Relaxed point defects in SiSnGe2 (I-42d)

Each is one defect in a periodic cell, named by the atoms that it adds and removes. Nearby atoms may have rearranged, and its site needn't be the most stable one. Unless it was free, the lattice is the bulk crystal's, which may come from another functional.

One Ge vacancy (Ge23Si12Sn12, charge -4), loosely relaxed in r2SCAN+rVV10:
47
Lattice="2.9084 -8.7251 -5.7673 2.9084 8.7251 -5.7673 8.7251 -2.9084 5.7673" pbc="T T T"
Si 5.798 -2.899 -8.62
Ge 7.326 -1.576 -7.29
Ge 4.445 1.744 -7.293
Ge 4.429 -4.218 -7.116
Si 8.691 -2.895 -5.79
Sn 5.808 0.011 -5.818
Si 2.929 2.902 -5.782
Si 3.219 -8.391 -5.463
Sn 5.408 -6.128 -5.396
Ge 7.385 -4.451 -4.449
Ge 13.396 -4.257 -4.347
Ge 4.179 -1.454 -4.33
Ge 10.005 -1.456 -4.343
Ge 7.442 1.469 -4.327
Ge 4.17 4.396 -4.323
Sn 5.525 -8.54 -3.275
Si 3.164 -6.109 -3.222
Si 8.678 -5.809 -2.906
Sn 5.829 -2.964 -2.906
Sn 11.67 -2.894 -2.867
Si 2.923 -0.015 -2.852
Si 8.733 0.004 -2.901
Sn 5.769 2.898 -2.836
Ge 7.15 -7.154 -1.557
Ge 4.265 -4.637 -1.539
Ge 10.165 -4.548 -1.45
Ge 7.256 -1.258 -1.455
Ge 10.18 1.284 -1.43
Ge 7.278 4.57 -1.444
Ge 10.274 -10.451 -1.335
Ge 1.394 -1.164 -1.347
Ge 4.254 1.323 -1.323
Sn 8.721 -8.701 -0.076
Si 5.793 -5.813 -0.066
Si 11.625 -5.825 -0.021
Sn 2.947 -2.892 -0.041
Sn 8.723 -2.898 0.016
Si 5.789 -0.006 -0.006
Sn 8.764 2.964 0.045
Ge 10.437 -7.346 1.446
Ge 7.081 -4.416 1.446
Ge 4.548 -1.435 1.507
Ge 10.385 -1.442 1.472
Ge 7.088 1.45 1.453
Sn 8.805 -5.821 2.899
Si 5.875 -2.902 2.889
Sn 8.725 0.01 2.945

One Ge vacancy (Ge23Si12Sn12, charge +2), relaxed in r2SCAN+rVV10:
47
Lattice="2.9084 -8.7251 -5.7673 2.9084 8.7251 -5.7673 8.7251 -2.9084 5.7673" pbc="T T T"
Si 5.823 -2.973 -8.575
Ge 7.3 -1.56 -7.311
Ge 4.487 1.707 -7.347
Ge 4.368 -4.292 -7.075
Si 8.659 -2.949 -5.818
Sn 11.614 -0.053 -5.794
Sn 5.833 0.032 -5.818
Si 2.989 2.921 -5.82
Si 8.696 2.933 -5.741
Sn 5.833 5.843 -5.712
Sn 5.057 -6.482 -5.166
Ge 7.284 -4.465 -4.408
Ge 4.182 -1.43 -4.393
Ge 13.41 -4.283 -4.325
Ge 9.944 -1.498 -4.337
Ge 7.423 1.466 -4.301
Ge 4.193 4.355 -4.305
Sn 5.861 -8.607 -3.003
Si 3.066 -5.719 -3.021
Si 8.701 -5.811 -2.916
Sn 5.787 -2.88 -2.902
Sn 11.689 -2.868 -2.923
Si 2.961 0.02 -2.884
Si 8.732 0.014 -2.901
Sn 11.616 2.905 -2.881
Sn 5.743 2.869 -2.778
Si 8.753 5.789 -2.835
Ge 10.238 -10.356 -1.47
Ge 10.179 -4.493 -1.535
Ge 1.516 -1.297 -1.508
Ge 7.275 -1.242 -1.491
Ge 7.259 4.549 -1.452
Ge 7.267 -7.046 -1.436
Ge 4.368 -4.5 -1.435
Ge 10.196 1.268 -1.442
Ge 4.215 1.308 -1.253
Si 11.589 -5.792 -0.039
Sn 8.741 -2.881 -0.014
Si 5.842 0.013 0.008
Si 0.211 0.102 -0.045
Sn 8.784 2.964 0.002
Ge 10.344 -7.253 1.383
Ge 7.096 -4.331 1.413
Ge 4.626 -1.45 1.45
Ge 10.438 -1.445 1.392
Ge 7.114 1.502 1.425
Sn 8.774 0.008 2.848

One Ge vacancy (Ge23Si12Sn12, charge -2), loosely relaxed in r2SCAN+rVV10:
47
Lattice="2.9084 -8.7251 -5.7673 2.9084 8.7251 -5.7673 8.7251 -2.9084 5.7673" pbc="T T T"
Si 5.802 -2.904 -8.632
Si 6.057 2.617 -8.649
Ge 7.31 -1.522 -7.329
Ge 4.434 -4.256 -7.151
Ge 4.391 1.673 -7.183
Si 2.943 -2.977 -5.764
Si 8.727 -2.85 -5.821
Sn 5.808 -0.036 -5.747
Si 3.096 -8.541 -5.636
Sn 5.595 -6.111 -5.476
Ge 7.44 -4.398 -4.485
Ge 13.343 -4.31 -4.375
Ge 4.168 -1.497 -4.287
Ge 10.009 -1.457 -4.328
Ge 7.467 1.465 -4.322
Ge 4.167 4.393 -4.335
Sn 5.447 -8.267 -3.135
Si 8.71 -5.782 -2.92
Sn 5.855 -2.982 -2.906
Sn 11.683 -2.917 -2.872
Si 2.918 -0.013 -2.869
Si 8.726 -0.005 -2.888
Sn 5.791 2.909 -2.881
Ge 7.226 -7.079 -1.506
Ge 7.266 4.578 -1.466
Ge 10.209 -10.448 -1.424
Ge 4.355 -4.587 -1.431
Ge 10.206 -4.589 -1.444
Ge 7.266 -1.291 -1.449
Ge 1.396 -1.235 -1.442
Ge 4.315 1.316 -1.4
Ge 10.178 1.278 -1.442
Sn 8.739 -8.747 -0.057
Si 5.85 -5.799 0.006
Sn 2.899 -2.876 -0.035
Sn 8.753 -2.916 0.002
Si 5.782 -0.012 -0.024
Si 11.62 0.008 0.009
Sn 8.729 2.945 0.021
Ge 10.504 -7.449 1.432
Ge 7.057 1.453 1.423
Ge 7.082 -4.344 1.457
Ge 10.373 -1.445 1.467
Ge 4.401 -1.317 1.466
Sn 8.796 -5.865 2.86
Si 5.767 -2.835 2.86
Sn 8.701 0.007 2.917

One Ge vacancy (Ge23Si12Sn12, charge -3, atomic moments summing to 0.6 μB), loosely relaxed in r2SCAN+rVV10:
47
Lattice="2.9084 -8.7251 -5.7673 2.9084 8.7251 -5.7673 8.7251 -2.9084 5.7673" pbc="T T T"
Si 5.8 -2.896 -8.635
Ge 7.324 -1.578 -7.292
Ge 4.433 1.71 -7.259
Ge 4.436 -4.227 -7.143
Si 8.707 -2.893 -5.789
Sn 5.808 -0.014 -5.79
Si 2.921 2.904 -5.779
Si 3.159 -8.451 -5.548
Sn 5.444 -6.119 -5.416
Ge 7.397 -4.441 -4.46
Ge 13.368 -4.277 -4.364
Ge 4.171 -1.47 -4.313
Ge 10.005 -1.454 -4.338
Ge 7.445 1.47 -4.326
Ge 4.171 4.393 -4.334
Sn 5.513 -8.456 -3.175
Si 3.174 -6.089 -3.094
Si 8.685 -5.799 -2.905
Sn 5.845 -2.961 -2.906
Sn 11.672 -2.903 -2.871
Si 2.92 -0.009 -2.858
Si 8.727 0.005 -2.898
Sn 5.77 2.902 -2.845
Ge 7.193 -7.131 -1.521
Ge 4.323 -4.609 -1.494
Ge 10.179 -4.56 -1.452
Ge 7.261 -1.265 -1.451
Ge 10.243 -10.438 -1.386
Ge 1.402 -1.204 -1.392
Ge 10.184 1.28 -1.441
Ge 7.276 4.566 -1.447
Ge 4.268 1.326 -1.344
Sn 8.736 -8.722 -0.062
Si 5.822 -5.81 -0.031
Si 11.642 -5.845 -0.02
Sn 2.931 -2.891 -0.041
Sn 8.734 -2.904 0.01
Si 5.783 -0.003 -0.012
Sn 8.754 2.948 0.038
Ge 10.461 -7.374 1.433
Ge 7.069 1.457 1.44
Ge 7.08 -4.379 1.45
Ge 4.493 -1.396 1.482
Ge 10.379 -1.439 1.468
Sn 8.796 -5.836 2.879
Si 5.825 -2.878 2.882
Sn 8.713 0.021 2.929

One Ge vacancy (Ge23Si12Sn12, charge +1, atomic moments summing to 0.6 μB), relaxed in r2SCAN+rVV10:
47
Lattice="2.9084 -8.7251 -5.7673 2.9084 8.7251 -5.7673 8.7251 -2.9084 5.7673" pbc="T T T"
Si 5.826 -2.974 -8.572
Ge 7.309 -1.557 -7.309
Ge 4.496 1.706 -7.344
Ge 4.371 -4.305 -7.062
Si 8.673 -2.931 -5.8
Sn 5.839 0.032 -5.809
Sn 11.627 -0.035 -5.805
Si 2.988 2.921 -5.824
Si 8.696 2.934 -5.747
Sn 5.025 -6.52 -5.161
Ge 7.277 -4.497 -4.473
Ge 4.197 -1.432 -4.369
Ge 13.395 -4.298 -4.326
Ge 9.963 -1.473 -4.347
Ge 7.425 1.47 -4.289
Ge 4.194 4.356 -4.308
Sn 5.861 -8.585 -3.014
Si 3.078 -5.716 -3.023
Si 8.705 -5.778 -2.923
Sn 5.838 -2.896 -2.923
Sn 11.693 -2.862 -2.922
Si 2.952 0.015 -2.877
Si 8.739 0.019 -2.895
Sn 11.612 2.904 -2.888
Si 8.734 5.79 -2.851
Sn 5.728 2.874 -2.77
Ge 10.22 -10.382 -1.475
Ge 10.193 -4.495 -1.526
Ge 1.477 -1.292 -1.506
Ge 7.282 -1.248 -1.485
Ge 7.271 -7.034 -1.445
Ge 4.383 -4.492 -1.444
Ge 10.196 1.265 -1.44
Ge 7.257 4.545 -1.444
Ge 4.201 1.298 -1.242
Si 11.607 -5.784 -0.025
Sn 2.914 -2.877 0.029
Sn 8.75 -2.879 -0.007
Si 5.835 0.01 0.005
Si 0.194 0.118 -0.032
Sn 8.781 2.957 0.012
Ge 10.352 -7.25 1.386
Ge 7.093 -4.336 1.413
Ge 4.607 -1.453 1.44
Ge 10.443 -1.444 1.402
Ge 7.108 1.495 1.434
Sn 8.767 0.002 2.859

One Ge vacancy (Ge23Si12Sn12, charge -1, atomic moments summing to 0.5 μB), loosely relaxed in r2SCAN+rVV10:
47
Lattice="2.9084 -8.7251 -5.7673 2.9084 8.7251 -5.7673 8.7251 -2.9084 5.7673" pbc="T T T"
Si 5.799 -2.95 -8.614
Ge 7.295 -1.545 -7.339
Ge 4.431 1.67 -7.276
Ge 4.401 -4.264 -7.113
Si 2.916 -2.924 -5.766
Si 8.732 -2.851 -5.83
Sn 5.809 -0.016 -5.784
Si 2.927 2.904 -5.796
Si 3.111 -8.577 -5.515
Sn 5.586 -6.068 -5.387
Ge 7.442 -4.366 -4.449
Ge 13.316 -4.371 -4.354
Ge 10.005 -1.44 -4.351
Ge 4.175 -1.467 -4.301
Ge 7.444 1.461 -4.325
Ge 4.171 4.367 -4.339
Sn 5.528 -8.395 -3.212
Si 3.134 -5.986 -3.026
Si 8.705 -5.777 -2.902
Sn 5.857 -2.932 -2.895
Sn 11.667 -2.915 -2.902
Si 2.914 -0.001 -2.852
Si 8.723 0.003 -2.899
Si 8.72 5.848 -2.853
Sn 5.773 2.901 -2.85
Ge 7.192 -7.089 -1.539
Ge 4.357 -4.574 -1.476
Ge 10.19 -4.549 -1.456
Ge 10.182 1.264 -1.454
Ge 10.254 -10.448 -1.374
Ge 7.275 -1.266 -1.447
Ge 1.404 -1.228 -1.416
Ge 4.291 1.307 -1.35
Ge 7.272 4.551 -1.45
Sn 8.725 -8.734 -0.08
Si 5.817 -5.805 -0.006
Sn 2.9 -2.894 -0.033
Sn 8.746 -2.9 0.012
Si 5.794 -0.009 0.001
Sn 8.724 2.902 0.029
Ge 10.426 -7.357 1.399
Ge 7.075 -4.347 1.436
Ge 4.482 -1.406 1.451
Ge 10.396 -1.44 1.453
Ge 7.061 1.445 1.459
Sn 8.761 -5.829 2.887
Sn 8.721 -0.01 2.929

One Si vacancy (Ge24Si11Sn12, charge -4), loosely relaxed in r2SCAN+rVV10:
47
Lattice="2.9084 -8.7251 -5.7673 2.9084 8.7251 -5.7673 8.7251 -2.9084 5.7673" pbc="T T T"
Si 5.753 -2.863 -8.708
Ge 7.295 -1.665 -7.261
Ge 4.396 -4.21 -7.214
Ge 4.355 1.651 -7.24
Si 2.926 -2.94 -5.777
Si 8.743 -2.905 -5.783
Sn 5.838 -0.01 -5.81
Sn 5.724 -5.918 -5.668
Ge 3.822 -7.567 -4.604
Ge 13.591 -4.1 -4.557
Ge 7.462 -4.387 -4.355
Ge 4.177 -1.442 -4.334
Ge 10.018 -1.44 -4.325
Ge 7.457 1.463 -4.325
Ge 4.167 4.391 -4.333
Sn 5.723 -8.654 -3.015
Si 2.96 -5.893 -2.974
Sn 11.717 -2.97 -2.978
Si 8.724 -5.825 -2.88
Sn 5.818 -2.928 -2.889
Si 8.741 0.009 -2.884
Sn 5.804 2.927 -2.865
Si 2.863 -0.08 -2.838
Ge 7.237 -7.106 -1.458
Ge 10.214 -4.546 -1.457
Ge 4.317 -4.577 -1.448
Ge 7.28 -1.267 -1.431
Ge 4.335 1.255 -1.437
Ge 10.181 1.301 -1.42
Ge 7.327 4.549 -1.43
Ge 10.397 -10.652 -1.167
Ge 1.232 -0.971 -1.197
Sn 8.787 -8.776 -0.087
Sn 2.842 -2.838 -0.103
Si 5.824 -5.795 -0.006
Sn 8.745 -2.922 0.023
Si 5.802 -0.004 0.005
Si 11.627 -0.014 0.005
Sn 8.823 2.98 0.124
Ge 4.525 -1.483 1.438
Ge 10.344 -7.271 1.462
Ge 7.067 -4.356 1.498
Ge 10.375 -1.455 1.493
Ge 7.105 1.437 1.463
Si 5.876 -2.816 2.935
Sn 8.806 -5.727 2.975
Sn 8.653 -0.088 2.994

One Si vacancy (Ge24Si11Sn12, charge -2), loosely relaxed in r2SCAN+rVV10:
47
Lattice="2.9084 -8.7251 -5.7673 2.9084 8.7251 -5.7673 8.7251 -2.9084 5.7673" pbc="T T T"
Si 5.749 -2.843 -8.701
Ge 4.4 -4.191 -7.216
Ge 7.28 -1.661 -7.249
Ge 4.358 1.64 -7.239
Si 2.918 -2.937 -5.766
Si 8.736 -2.91 -5.771
Sn 5.807 -0.016 -5.782
Si 8.714 2.897 -5.754
Sn 5.729 -5.905 -5.66
Ge 3.861 -7.542 -4.577
Ge 13.574 -4.054 -4.587
Ge 7.462 -4.396 -4.355
Ge 4.162 -1.463 -4.313
Ge 10.016 -1.467 -4.311
Ge 7.44 1.444 -4.32
Ge 4.154 4.406 -4.342
Sn 5.735 -8.655 -2.958
Si 2.968 -5.893 -2.93
Si 8.723 -5.827 -2.85
Sn 11.712 -2.989 -2.95
Sn 5.831 -2.917 -2.885
Si 2.863 -0.025 -2.853
Si 8.742 0.014 -2.877
Sn 5.806 2.931 -2.868
Ge 4.341 -4.556 -1.462
Ge 7.266 -7.135 -1.445
Ge 10.206 -4.546 -1.439
Ge 7.283 -1.26 -1.438
Ge 4.331 1.287 -1.435
Ge 10.16 1.312 -1.421
Ge 7.303 4.534 -1.422
Ge 1.197 -0.984 -1.332
Sn 8.83 -8.835 -0.018
Sn 8.744 -2.906 0.018
Sn 2.823 -2.806 -0.047
Si 5.811 0.009 0.008
Si 11.636 0.009 -0.025
Sn 8.814 2.979 0.151
Ge 7.068 -4.377 1.441
Ge 10.388 -1.423 1.449
Ge 10.386 -7.293 1.463
Ge 4.539 -1.446 1.453
Ge 7.086 1.449 1.467
Sn 8.754 -5.769 2.924
Si 5.867 -2.901 2.925
Sn 8.693 -0.07 2.971
Ge 7.535 -1.959 4.486

One Si vacancy (Ge24Si11Sn12, charge -3, atomic moments summing to 0.6 μB), loosely relaxed in r2SCAN+rVV10:
47
Lattice="2.9084 -8.7251 -5.7673 2.9084 8.7251 -5.7673 8.7251 -2.9084 5.7673" pbc="T T T"
Si 5.748 -2.857 -8.694
Ge 7.293 -1.666 -7.254
Ge 4.402 -4.21 -7.206
Ge 4.358 1.65 -7.235
Si 2.918 -2.945 -5.778
Si 8.746 -2.906 -5.777
Sn 5.828 -0.014 -5.798
Sn 5.729 -5.912 -5.646
Ge 3.858 -7.548 -4.567
Ge 13.565 -4.09 -4.546
Ge 7.471 -4.39 -4.352
Ge 4.173 -1.461 -4.33
Ge 10.022 -1.452 -4.313
Ge 7.447 1.462 -4.318
Ge 4.153 4.401 -4.332
Sn 5.734 -8.65 -2.976
Sn 11.71 -2.98 -2.954
Si 2.97 -5.888 -2.942
Si 8.725 -5.835 -2.871
Sn 5.825 -2.927 -2.885
Si 2.872 -0.051 -2.861
Si 8.742 0.014 -2.883
Sn 5.799 2.935 -2.862
Ge 7.261 -7.125 -1.445
Ge 4.328 -4.56 -1.443
Ge 10.202 -4.549 -1.446
Ge 7.283 -1.263 -1.433
Ge 4.324 1.274 -1.434
Ge 10.168 1.315 -1.423
Ge 7.319 4.544 -1.428
Ge 10.407 -10.652 -1.261
Ge 1.228 -0.992 -1.294
Sn 8.815 -8.808 -0.05
Sn 2.826 -2.82 -0.069
Si 5.818 -5.815 0
Sn 8.743 -2.916 0.028
Si 5.796 -0.003 0
Si 11.63 0.005 -0.016
Sn 8.813 2.983 0.141
Ge 4.519 -1.46 1.447
Ge 10.371 -7.291 1.464
Ge 7.066 -4.373 1.469
Ge 10.385 -1.431 1.47
Ge 7.09 1.44 1.45
Sn 8.785 -5.754 2.934
Si 5.862 -2.859 2.911
Sn 8.671 -0.067 2.969

One Si vacancy (Ge24Si11Sn12, charge -1, atomic moments summing to 0.6 μB), loosely relaxed in r2SCAN+rVV10:
47
Lattice="2.9084 -8.7251 -5.7673 2.9084 8.7251 -5.7673 8.7251 -2.9084 5.7673" pbc="T T T"
Si 5.806 -2.857 -8.686
Ge 4.392 -4.185 -7.218
Ge 7.301 -1.636 -7.238
Ge 4.386 1.674 -7.228
Si 2.922 -2.917 -5.783
Si 8.742 -2.908 -5.774
Sn 5.816 -0.003 -5.778
Si 8.719 2.895 -5.763
Sn 5.731 -5.9 -5.654
Ge 3.87 -7.511 -4.521
Ge 13.466 -4.138 -4.487
Ge 7.465 -4.376 -4.35
Ge 4.166 -1.459 -4.316
Ge 10.016 -1.445 -4.324
Ge 7.445 1.454 -4.312
Ge 4.166 4.39 -4.34
Sn 5.754 -8.627 -2.949
Si 2.997 -5.851 -2.917
Si 8.735 -5.817 -2.869
Sn 5.828 -2.908 -2.882
Sn 11.693 -2.914 -2.917
Si 2.855 -0.029 -2.852
Si 8.731 0.006 -2.884
Sn 5.793 2.916 -2.86
Ge 7.29 -7.12 -1.444
Ge 4.356 -4.539 -1.444
Ge 10.202 -4.533 -1.446
Ge 7.28 -1.262 -1.435
Ge 1.219 -1.109 -1.39
Ge 4.315 1.271 -1.42
Ge 10.162 1.286 -1.436
Ge 7.294 4.537 -1.438
Sn 8.837 -8.823 -0.032
Sn 8.731 -2.908 0.026
Sn 2.837 -2.815 -0.032
Si 5.809 0.003 0.004
Si 11.63 0.006 -0.017
Sn 8.799 2.96 0.09
Ge 10.412 -7.299 1.442
Ge 7.056 -4.388 1.443
Ge 4.533 -1.433 1.456
Ge 10.383 -1.435 1.454
Ge 7.095 1.442 1.467
Sn 8.738 -5.815 2.878
Si 5.85 -2.9 2.901
Sn 8.695 -0.074 2.97
Ge 7.485 -1.953 4.461

One Sn vacancy (Ge24Si12Sn11, charge -4), loosely relaxed in r2SCAN+rVV10:
47
Lattice="2.9084 -8.7251 -5.7673 2.9084 8.7251 -5.7673 8.7251 -2.9084 5.7673" pbc="T T T"
Si 5.745 2.867 -8.582
Si 5.917 -2.836 -8.549
Sn 8.614 -0.077 -8.52
Ge 4.37 -4.144 -7.203
Ge 6.989 -1.395 -6.8
Ge 4.684 1.44 -6.847
Sn 5.825 -5.832 -5.761
Si 8.694 -2.875 -5.811
Si 8.639 2.843 -5.763
Si 2.964 2.869 -5.829
Sn 5.806 5.793 -5.769
Si 2.919 8.718 -5.76
Si 2.983 -2.83 -5.721
Sn 11.623 0.014 -5.735
Ge 4.457 -1.135 -4.685
Ge 7.169 1.115 -4.737
Ge 4.163 -7.266 -4.28
Ge 13.303 -4.363 -4.262
Ge 7.473 -4.344 -4.32
Ge 10.006 -1.503 -4.265
Ge 4.13 4.358 -4.288
Sn 5.888 2.797 -3.05
Sn 5.738 -2.825 -3.018
Si 2.972 -0.068 -2.998
Si 8.644 0.057 -3.004
Si 8.729 -5.818 -2.887
Sn 11.625 2.896 -2.882
Si 8.708 5.802 -2.894
Sn 11.762 -2.813 -2.748
Ge 4.383 -4.534 -1.497
Ge 7.259 -1.274 -1.494
Ge 1.478 -1.244 -1.469
Ge 10.155 1.206 -1.465
Ge 4.352 1.265 -1.499
Ge 7.231 4.503 -1.475
Ge 10.165 -10.375 -1.429
Ge 7.247 -7.079 -1.45
Ge 10.221 -4.557 -1.449
Sn 8.712 -2.916 -0.021
Si 5.79 -0.014 -0.035
Sn 8.763 2.916 -0.004
Ge 10.422 -7.251 1.445
Ge 7.042 -4.397 1.419
Ge 10.381 -1.449 1.43
Ge 7.069 1.449 1.422
Ge 4.507 -1.43 1.473
Sn 8.729 0.004 2.885

One Sn vacancy (Ge24Si12Sn11, charge -3, atomic moments summing to 0.6 μB), loosely relaxed in r2SCAN+rVV10:
47
Lattice="2.9084 -8.7251 -5.7673 2.9084 8.7251 -5.7673 8.7251 -2.9084 5.7673" pbc="T T T"
Si 5.82 -0.008 -11.522
Si 5.899 -2.849 -8.566
Si 5.784 2.873 -8.589
Sn 8.631 -0.081 -8.532
Ge 4.368 -4.148 -7.208
Ge 7.005 -1.414 -6.864
Ge 4.602 1.482 -6.936
Sn 5.834 -5.827 -5.773
Si 8.689 -2.876 -5.801
Si 2.954 2.874 -5.778
Sn 5.81 5.786 -5.761
Si 2.983 -2.846 -5.71
Sn 11.614 0.004 -5.731
Si 8.658 2.851 -5.747
Ge 4.434 -1.13 -4.693
Ge 7.181 1.14 -4.732
Ge 4.181 -7.271 -4.292
Ge 13.292 -4.367 -4.271
Ge 7.465 -4.335 -4.322
Ge 9.986 -1.489 -4.275
Ge 4.152 4.354 -4.272
Sn 5.736 -2.809 -3.021
Si 2.969 -0.079 -2.975
Si 8.655 0.061 -2.98
Sn 5.903 2.803 -3.028
Si 8.723 -5.82 -2.887
Sn 11.634 2.902 -2.874
Si 8.708 5.801 -2.887
Sn 11.727 -2.842 -2.765
Ge 4.402 -4.524 -1.492
Ge 7.267 -1.273 -1.499
Ge 10.178 1.212 -1.468
Ge 4.36 1.263 -1.501
Ge 7.233 4.51 -1.468
Ge 10.164 -10.377 -1.425
Ge 7.246 -7.077 -1.449
Ge 10.208 -4.569 -1.443
Ge 1.477 -1.248 -1.45
Sn 8.721 -2.915 -0.016
Si 5.796 -0.017 -0.036
Sn 8.758 2.912 -0.001
Ge 10.401 -7.26 1.445
Ge 7.054 -4.387 1.423
Ge 10.38 -1.46 1.445
Ge 7.068 1.447 1.422
Ge 4.518 -1.437 1.466
Sn 8.724 0.002 2.89

One interstitial Ge atom (Ge25Si12Sn12, charge +2), relaxed in r2SCAN+rVV10:
49
Lattice="2.9084 -8.7251 -5.7673 2.9084 8.7251 -5.7673 8.7251 -2.9084 5.7673" pbc="T T T"
Si 5.82 -2.907 -8.683
Si 5.702 2.85 -8.618
Ge 4.383 -4.216 -7.251
Ge 7.275 -1.665 -7.24
Ge 4.293 1.562 -7.148
Sn 5.95 -5.978 -5.909
Si 8.7 -2.931 -5.795
Sn 5.846 -0.042 -5.778
Sn 11.586 -0.048 -5.818
Sn 5.776 5.833 -5.739
Ge 4.135 -7.311 -4.338
Ge 4.366 -4.396 -4.298
Ge 7.436 -4.372 -4.331
Ge 13.263 -4.378 -4.341
Ge 4.152 -1.452 -4.333
Ge 9.953 -1.477 -4.345
Ge 7.465 1.444 -4.347
Ge 4.142 4.335 -4.327
Sn 5.815 -8.719 -2.889
Si 8.697 -5.822 -2.906
Sn 11.618 -2.917 -2.931
Si 2.891 -0.026 -2.881
Si 8.75 0.012 -2.92
Sn 5.842 2.918 -2.933
Sn 11.576 2.943 -2.862
Si 8.681 5.81 -2.896
Sn 5.911 -2.787 -2.724
Ge 4.512 1.126 -1.556
Ge 10.147 -10.401 -1.459
Ge 7.268 -7.078 -1.458
Ge 10.146 -4.536 -1.497
Ge 4.303 -4.568 -1.386
Ge 1.438 -1.266 -1.435
Ge 10.177 1.242 -1.444
Ge 7.258 4.53 -1.437
Ge 7.431 -1.199 -1.326
Si 11.584 -5.818 -0.061
Si 5.821 -5.842 -0.024
Si 5.865 -0.025 0.029
Si 11.601 -0.019 0.007
Sn 8.724 2.891 -0.017
Si 11.591 5.795 -0.035
Sn 8.774 -2.957 0.063
Ge 10.237 -7.266 1.43
Ge 7.029 -4.36 1.436
Ge 4.54 -1.45 1.436
Ge 10.369 -1.452 1.487
Ge 7.08 1.478 1.45
Sn 8.684 -0.024 2.888

One interstitial Ge atom (Ge25Si12Sn12, charge -2), loosely relaxed in r2SCAN+rVV10:
49
Lattice="2.9084 -8.7251 -5.7673 2.9084 8.7251 -5.7673 8.7251 -2.9084 5.7673" pbc="T T T"
Ge 5.102 -0.533 -9.072
Si 5.768 -2.853 -8.68
Sn 8.755 -0.084 -8.687
Si 5.778 2.822 -8.668
Ge 4.362 -4.159 -7.234
Ge 7.358 -1.767 -7.217
Ge 4.202 1.744 -7.171
Sn 5.767 -0.058 -6.007
Sn 5.854 -5.826 -5.829
Si 8.788 -2.995 -5.784
Sn 11.653 -0.038 -5.758
Si 8.708 2.843 -5.789
Sn 5.801 5.767 -5.805
Ge 4.201 -7.313 -4.368
Ge 7.49 -4.413 -4.352
Ge 4.224 -1.474 -4.422
Ge 9.972 -1.498 -4.374
Ge 7.438 1.305 -4.437
Ge 4.197 4.334 -4.236
Si 8.685 -0.105 -2.993
Si 3.033 -0.009 -2.994
Sn 5.896 2.792 -2.972
Si 8.687 -5.888 -2.886
Sn 5.798 -2.976 -2.929
Si 8.72 5.766 -2.892
Sn 11.42 -2.89 -2.776
Sn 11.639 2.873 -2.819
Ge 4.336 -4.624 -1.458
Ge 7.261 -1.33 -1.48
Ge 1.556 -1.195 -1.526
Ge 4.414 1.246 -1.476
Ge 10.045 1.206 -1.486
Ge 7.238 4.504 -1.496
Ge 10.165 -10.427 -1.426
Ge 7.25 -7.149 -1.442
Ge 10.082 -4.617 -1.384
Si 11.614 -5.853 -0.017
Sn 8.677 -2.942 0.048
Si 5.82 -0.057 -0.039
Si 11.564 0.111 0.032
Sn 8.582 2.875 -0.019
Si 11.613 5.751 -0.003
Ge 11.045 3.424 0.416
Ge 4.573 -1.524 1.401
Ge 10.397 -1.465 1.426
Ge 10.377 -7.3 1.459
Ge 7.057 -4.44 1.472
Ge 7.052 1.367 1.471
Sn 8.737 -0.057 2.909

One interstitial Ge atom (Ge25Si12Sn12, charge -4), loosely relaxed in r2SCAN+rVV10:
49
Lattice="2.9084 -8.7251 -5.7673 2.9084 8.7251 -5.7673 8.7251 -2.9084 5.7673" pbc="T T T"
Si 5.881 -2.979 -8.684
Ge 4.437 -4.281 -7.277
Ge 4.439 1.61 -7.268
Ge 7.334 -1.701 -7.229
Sn 5.893 -5.903 -5.89
Si 3.027 -2.968 -5.852
Si 8.744 -3.013 -5.794
Sn 5.85 -0.053 -5.783
Si 2.98 2.828 -5.824
Si 8.71 2.907 -5.765
Si 2.937 8.652 -5.795
Sn 11.634 -0.125 -5.705
Ge 9.144 -6.451 -4.974
Ge 4.244 -7.305 -4.387
Ge 4.251 4.342 -4.395
Ge 7.432 -4.43 -4.319
Ge 13.32 -4.437 -4.32
Ge 4.132 -1.466 -4.336
Ge 9.952 -1.546 -4.295
Ge 7.474 1.437 -4.323
Sn 5.81 -2.901 -3.008
Si 2.884 -0.001 -2.998
Sn 5.882 -8.741 -2.904
Si 2.983 -5.853 -2.946
Sn 11.65 -2.981 -2.882
Si 8.75 -0.038 -2.905
Sn 5.811 2.86 -2.866
Si 8.754 -5.872 -2.741
Sn 10.781 -7.976 -2.313
Ge 10.241 -10.428 -1.454
Ge 4.41 -4.55 -1.487
Ge 1.492 -1.29 -1.498
Ge 7.278 -1.343 -1.506
Ge 4.404 1.077 -1.5
Ge 10.287 1.226 -1.524
Ge 7.375 4.491 -1.453
Ge 10.195 -4.566 -1.363
Ge 7.272 -7.123 -1.33
Sn 2.995 -2.872 -0.025
Sn 8.851 -2.814 0.044
Si 6.017 -0.01 0.023
Sn 8.805 2.741 0.041
Ge 8.331 0.232 1.003
Ge 10.46 -7.31 1.365
Ge 7.137 -4.341 1.384
Ge 4.681 -1.419 1.43
Ge 10.37 -1.247 1.617
Sn 8.795 -5.86 2.783
Si 5.863 -2.932 2.848
